Relaxed structures: LaH2F

A uniaxial stress strained LaH2F along [11-20]. Positive strain is tensile. Indices refer to the conventional cell of the ordered crystal (P6/mmm). The atoms and the rest of the lattice relaxed, so that the only stress is the imposed one.

LaH2F (P6/mmm), +1% uniaxial strain along [11-20], relaxed in PBEsol (VASP):
{"group": "Cmmm", "cell": {"a": 4.179, "b": 7.147, "c": 4.609}, "sites": [["F", "2a", 0, 0, 0], ["H", "4j", 0, 0.3344, 0.5], ["La", "2d", 0, 0, 0.5]]}

LaH2F (P6/mmm), +2% uniaxial strain along [11-20], relaxed in PBEsol (VASP):
{"group": "Cmmm", "cell": {"a": 4.221, "b": 7.128, "c": 4.608}, "sites": [["F", "2a", 0, 0, 0], ["H", "4j", 0, 0.3353, 0.5], ["La", "2d", 0, 0, 0.5]]}

LaH2F (P6/mmm), +2% uniaxial strain along [11-20], other dimensions held, relaxed in PBEsol (VASP):
{"group": "Cmmm", "cell": {"a": 4.221, "b": 7.167, "c": 4.61}, "sites": [["F", "2a", 0, 0, 0], ["H", "4j", 0, 0.3348, 0.5], ["La", "2d", 0, 0, 0.5]]}
